Relaxed surfaces of MnNi5Ge3 (P63/mcm)

Miller indices refer to the conventional cell with roughly a = 7.0 Å, c = 5.1 Å. A slab's termination, or an adsorbate's site, needn't be the most stable one. Unless it was free, the lattice is the bulk crystal's, which may come from another functional.

A (10-10) slab (12 Ge, 4 Mn and 20 Ni atoms, net moment 16.5 μB), relaxed in r2SCAN:
36
Lattice="5.1886 0 0 0 6.9316 0 0 0 24.4623" pbc="T T F"
Ge 1.297 1.993 7.041
Ge 3.891 4.938 7.041
Ni 3.891 2.55 7.147
Ni 1.297 4.382 7.147
Ni 0 0 7.482
Ni 2.594 0 7.482
Ge 3.891 1.107 9.122
Mn 0 3.466 9.122
Mn 2.594 3.466 9.122
Ge 1.297 5.824 9.122
Ni 1.297 1.222 9.371
Ni 3.891 5.71 9.371
Ni 3.891 2.292 11.095
Ni 1.297 4.64 11.095
Ni 0 0 11.335
Ni 2.594 0 11.335
Ge 1.297 2.31 11.353
Ge 3.891 4.621 11.353
Ge 3.891 1.155 13.109
Ni 0 3.466 13.127
Ni 2.594 3.466 13.127
Ge 1.297 5.776 13.109
Ni 1.297 1.174 13.368
Ni 3.891 5.757 13.368
Ni 3.891 2.244 15.091
Ni 1.297 4.687 15.091
Mn 0 0 15.34
Mn 2.594 0 15.34
Ge 1.297 2.358 15.34
Ge 3.891 4.573 15.34
Ni 0 3.466 16.98
Ni 2.594 3.466 16.98
Ni 1.297 0.916 17.316
Ni 3.891 6.016 17.316
Ge 3.891 1.472 17.421
Ge 1.297 5.459 17.421

A (0001) slab (18 Ge, 6 Mn and 30 Ni atoms, net moment 21.1 μB), relaxed in r2SCAN with the first 21 atoms held:
54
Lattice="6.9316 0 0 -3.4658 6.0029 0 0 0 29.8459" pbc="T T F"
Mn 0 0 12.329
Ni 3.466 2.001 12.329
Ni 0 4.002 12.329
Ni 2.235 0 13.626
Ge 4.519 0 13.626
Ni -1.118 1.936 13.626
Ge 1.206 2.09 13.626
Ge -2.259 3.913 13.626
Ni 2.348 4.067 13.626
Mn 0 0 14.923
Ni 3.466 2.001 14.923
Ni 0 4.002 14.923
Ge 2.413 0 16.22
Ni 4.696 0 16.22
Ni 1.118 1.936 16.22
Ge -1.206 2.09 16.22
Ge 2.259 3.913 16.22
Ni -2.348 4.067 16.22
Mn 0 0 17.517
Ni 3.466 2.001 17.517
Ni 0 4.002 17.517
Mn 0 0 7.139
Ni 0 4.002 7.518
Ge 4.484 0.05 8.233
Ge 1.267 2.094 8.233
Ge 4.646 3.858 8.233
Ni -1.08 1.915 8.561
Ni 2.347 4.11 8.561
Ni -1.267 5.981 8.561
Mn 0 0 9.739
Ni 3.466 2.001 9.669
Ni 0 4.002 9.859
Ni 4.696 0.03 10.955
Ni 1.143 1.921 10.955
Ge -1.193 2.095 11.015
Ge 2.248 3.922 11.015
Ni 4.558 4.052 10.955
Ge -1.055 5.989 11.015
Ge 4.523 0.008 18.778
Ge 1.211 2.082 18.778
Ge 4.663 3.913 18.778
Ni -1.093 1.941 18.895
Ni 2.331 4.085 18.895
Ni -1.238 5.979 18.895
Ni 3.466 2.001 19.946
Ni 0 4.002 20.156
Mn 0 0 20.252
Ni 4.621 0.005 21.16
Ni 1.16 1.998 21.16
Ni 4.616 3.999 21.16
Ge -1.144 2.026 21.579
Ge 2.283 3.999 21.579
Ge -1.139 5.98 21.579
Ni 3.466 2.001 22.251

A (11-22) slab (30 Ge, 10 Mn and 50 Ni atoms, net moment 40 μB), relaxed in r2SCAN with the first 30 atoms held:
90
Lattice="8.6585 0 0 0 12.0059 0 0 0 23.4026" pbc="T T F"
Ge 3.633 3.913 9.94
Ni 7.981 6.003 9.926
Ge 3.633 8.093 9.94
Ge 3.51 0 10.032
Ni 7.891 1.936 9.993
Ni 7.891 10.07 9.993
Ni 1.772 4.067 11.333
Ge 6.153 6.003 11.294
Ni 1.772 7.939 11.333
Ni 1.682 0 11.4
Ge 6.03 2.09 11.386
Ge 6.03 9.916 11.386
Mn 7.773 0 11.701
Ni 3.444 2.001 11.701
Ni 7.773 4.002 11.701
Mn 3.444 6.003 11.701
Ni 7.773 8.004 11.701
Ni 3.444 10.005 11.701
Ni 5.206 0 12.002
Ge 0.858 2.09 12.017
Ge 0.858 9.916 12.017
Ni 5.116 4.067 12.07
Ge 0.735 6.003 12.109
Ni 5.116 7.939 12.07
Ge 3.379 0 13.371
Ni 7.656 1.936 13.41
Ni 7.656 10.07 13.41
Ge 3.256 3.913 13.463
Ni 7.566 6.003 13.477
Ge 3.256 8.093 13.463
Ge 3.272 6.003 7.202
Mn 4.641 0 7.324
Ge 2.868 2.089 7.265
Ge 2.868 9.917 7.265
Ni 7.351 0 7.379
Mn 0.354 6.003 7.376
Ge 6.025 6.003 7.465
Ge 6.412 2.086 7.62
Ni 7.308 4.148 7.59
Ni 7.308 7.857 7.59
Ge 6.412 9.92 7.62
Ni 4.617 3.96 7.659
Ni 4.617 8.046 7.659
Ni 0.326 2.049 7.759
Ni 0.326 9.957 7.759
Ni 2.179 0 7.911
Ni 2.102 4.116 7.935
Ni 2.102 7.89 7.935
Ge 0.274 0 9.148
Ni 4.574 1.903 9.162
Ni 4.574 10.103 9.162
Ge 0.209 3.934 9.285
Ge 0.209 8.072 9.285
Ni 4.573 6.003 9.378
Mn 6.201 0 9.556
Mn 1.901 6.003 9.605
Ni 1.934 2.004 9.682
Ni 1.934 10.001 9.682
Ni 6.123 3.952 9.753
Ni 6.123 8.054 9.753
Ni 0.766 3.952 13.65
Ni 0.766 8.054 13.65
Ni 4.954 2.004 13.72
Ni 4.954 10.001 13.72
Mn 0.688 0 13.847
Mn 4.987 6.003 13.798
Ni 2.316 6.003 14.024
Ge 6.679 3.934 14.117
Ge 6.679 8.072 14.117
Ni 2.314 1.903 14.241
Ni 2.314 10.103 14.241
Ge 6.614 0 14.255
Ni 4.71 0 15.492
Ni 4.786 4.116 15.468
Ni 4.786 7.89 15.468
Ni 6.562 2.049 15.644
Ni 6.562 9.957 15.644
Ni 2.271 3.96 15.744
Ni 2.271 8.046 15.744
Ge 0.476 2.086 15.783
Ni 8.239 4.148 15.812
Ni 8.239 7.857 15.812
Ge 0.476 9.92 15.783
Ge 0.864 6.003 15.938
Ni 8.196 0 16.024
Mn 6.535 6.003 16.027
Mn 2.247 0 16.079
Ge 4.02 2.089 16.137
Ge 4.02 9.917 16.137
Ge 3.616 6.003 16.201

A (10-12) slab (30 Ge, 10 Mn and 50 Ni atoms, net moment 39.4 μB), relaxed in r2SCAN with the first 32 atoms held:
90
Lattice="6.9316 0 0 0 13.0791 0 0 0 26.1872" pbc="T T F"
Ni 3.466 3.895 11.109
Ni 0 10.435 11.109
Ge 4.672 6.165 11.541
Ni 2.348 6.306 11.48
Ge 5.725 12.705 11.541
Ni 1.118 12.846 11.48
Mn 0 2.058 11.903
Mn 3.466 8.598 11.903
Ni 5.814 4.35 12.326
Ge 1.206 4.491 12.265
Ni 4.583 10.89 12.326
Ge 2.259 11.031 12.265
Ni 3.466 0.222 12.697
Ni 0 6.761 12.697
Ni 2.235 2.573 13.094
Ge 4.519 2.573 13.094
Ni 1.23 9.113 13.094
Ge 5.879 9.113 13.094
Ni 3.466 4.924 13.491
Ni 0 11.464 13.491
Ge 1.206 0.655 13.923
Ni 5.814 0.796 13.862
Ge 2.259 7.194 13.923
Ni 4.583 7.336 13.862
Mn 0 3.088 14.284
Mn 3.466 9.627 14.284
Ge 5.725 5.52 14.646
Ge 4.672 12.06 14.646
Ni 1.118 5.379 14.707
Ni 2.348 11.919 14.707
Ni 3.466 1.251 15.078
Ni 0 7.79 15.078
Mn 0.003 0.197 7.05
Ge 1.22 2.645 7.598
Ge 2.3 9.132 7.686
Ni 5.788 2.362 7.8
Ni 4.695 9.035 7.909
Ge 4.455 0.444 8.082
Ni 0.036 4.694 8.189
Ge 5.864 6.987 8.204
Ni 3.425 11.238 8.155
Ni 2.178 0.579 8.373
Ni 1.217 7.132 8.451
Ni 3.38 2.801 8.796
Ge 2.309 5.095 8.826
Ni 0.105 9.359 8.791
Ge 1.187 11.593 8.853
Ni 5.837 11.801 8.93
Ni 4.576 5.286 9.17
Mn 3.501 7.511 9.415
Mn 6.888 0.981 9.537
Ge 5.714 3.457 9.883
Ge 4.703 10.078 9.956
Ni 1.155 3.403 10.058
Ni 2.336 9.952 10.091
Ni 6.884 5.771 10.385
Ni 3.553 12.344 10.352
Ge 2.395 1.52 10.674
Ni 4.692 1.557 10.737
Ge 1.075 8.063 10.685
Ni 5.697 8.098 10.716
Ge 2.395 3.626 15.514
Ni 4.692 3.589 15.45
Ni 5.697 10.127 15.472
Ge 1.075 10.163 15.502
Ni 3.553 5.881 15.836
Ni 6.884 12.454 15.802
Ni 1.155 1.743 16.129
Ni 2.336 8.273 16.096
Ge 4.703 8.148 16.231
Ge 5.714 1.689 16.304
Mn 6.888 4.165 16.65
Mn 3.501 10.714 16.772
Ni 4.576 12.939 17.018
Ni 5.837 6.424 17.257
Ge 1.187 6.632 17.334
Ge 2.309 0.051 17.361
Ni 3.38 2.345 17.391
Ni 0.105 8.866 17.396
Ni 1.217 11.093 17.736
Ni 2.178 4.567 17.814
Ni 0.036 0.452 17.998
Ni 3.425 6.987 18.032
Ge 5.864 11.238 17.984
Ge 4.455 4.702 18.106
Ni 4.695 9.19 18.278
Ni 5.788 2.784 18.388
Ge 2.3 9.093 18.501
Ge 1.22 2.501 18.589
Mn 0.003 4.949 19.137
